Relaxed crystal structures

GdPdBi (F-43m), relaxed in r2SCAN+rVV10:
{"group": "F-43m", "cell": {"a": 6.694}, "sites": [["Gd", "4a", 0, 0, 0], ["Pd", "4c", 0.25, 0.25, 0.25], ["Bi", "4b", 0.5, 0.5, 0.5]]}

RbKPd (F-43m), relaxed in r2SCAN+rVV10:
{"group": "F-43m", "cell": {"a": 7.834}, "sites": [["K", "4a", 0, 0, 0], ["Pd", "4c", 0.25, 0.25, 0.25], ["Rb", "4b", 0.5, 0.5, 0.5]]}

ThPdSn (F-43m), relaxed in r2SCAN+rVV10:
{"group": "F-43m", "cell": {"a": 6.753}, "sites": [["Th", "4a", 0, 0, 0], ["Pd", "4c", 0.25, 0.25, 0.25], ["Sn", "4b", 0.5, 0.5, 0.5]]}

LiScPdSn (F-43m), relaxed in HSE06:
{"group": "F-43m", "cell": {"a": 6.484}, "sites": [["Sc", "4a", 0, 0, 0], ["Pd", "4c", 0.25, 0.25, 0.25], ["Sn", "4b", 0.5, 0.5, 0.5], ["Li", "4d", 0.75, 0.75, 0.75]]}

LiYPdSn (F-43m), relaxed in HSE06:
{"group": "F-43m", "cell": {"a": 6.704}, "sites": [["Y", "4a", 0, 0, 0], ["Pd", "4c", 0.25, 0.25, 0.25], ["Sn", "4b", 0.5, 0.5, 0.5], ["Li", "4d", 0.75, 0.75, 0.75]]}

LiTiPdGa (F-43m), relaxed in HSE06:
{"group": "F-43m", "cell": {"a": 6.081}, "sites": [["Ti", "4a", 0, 0, 0], ["Pd", "4c", 0.25, 0.25, 0.25], ["Ga", "4b", 0.5, 0.5, 0.5], ["Li", "4d", 0.75, 0.75, 0.75]]}

LiTiPdGa (F-43m), relaxed in r2SCAN+rVV10:
{"group": "F-43m", "cell": {"a": 6.073}, "sites": [["Ti", "4a", 0, 0, 0], ["Pd", "4c", 0.25, 0.25, 0.25], ["Ga", "4b", 0.5, 0.5, 0.5], ["Li", "4d", 0.75, 0.75, 0.75]]}

LiTiPdAl (F-43m), relaxed in r2SCAN+rVV10:
{"group": "F-43m", "cell": {"a": 6.108}, "sites": [["Ti", "4a", 0, 0, 0], ["Pd", "4c", 0.25, 0.25, 0.25], ["Al", "4b", 0.5, 0.5, 0.5], ["Li", "4d", 0.75, 0.75, 0.75]]}

LiZrPdGa (F-43m), relaxed in HSE06:
{"group": "F-43m", "cell": {"a": 6.292}, "sites": [["Zr", "4a", 0, 0, 0], ["Pd", "4c", 0.25, 0.25, 0.25], ["Ga", "4b", 0.5, 0.5, 0.5], ["Li", "4d", 0.75, 0.75, 0.75]]}

LiHfPdGa (F-43m), relaxed in HSE06:
{"group": "F-43m", "cell": {"a": 6.267}, "sites": [["Hf", "4a", 0, 0, 0], ["Pd", "4c", 0.25, 0.25, 0.25], ["Ga", "4b", 0.5, 0.5, 0.5], ["Li", "4d", 0.75, 0.75, 0.75]]}

LiZrPdAl (F-43m), relaxed in r2SCAN+rVV10:
{"group": "F-43m", "cell": {"a": 6.324}, "sites": [["Zr", "4a", 0, 0, 0], ["Pd", "4c", 0.25, 0.25, 0.25], ["Al", "4b", 0.5, 0.5, 0.5], ["Li", "4d", 0.75, 0.75, 0.75]]}
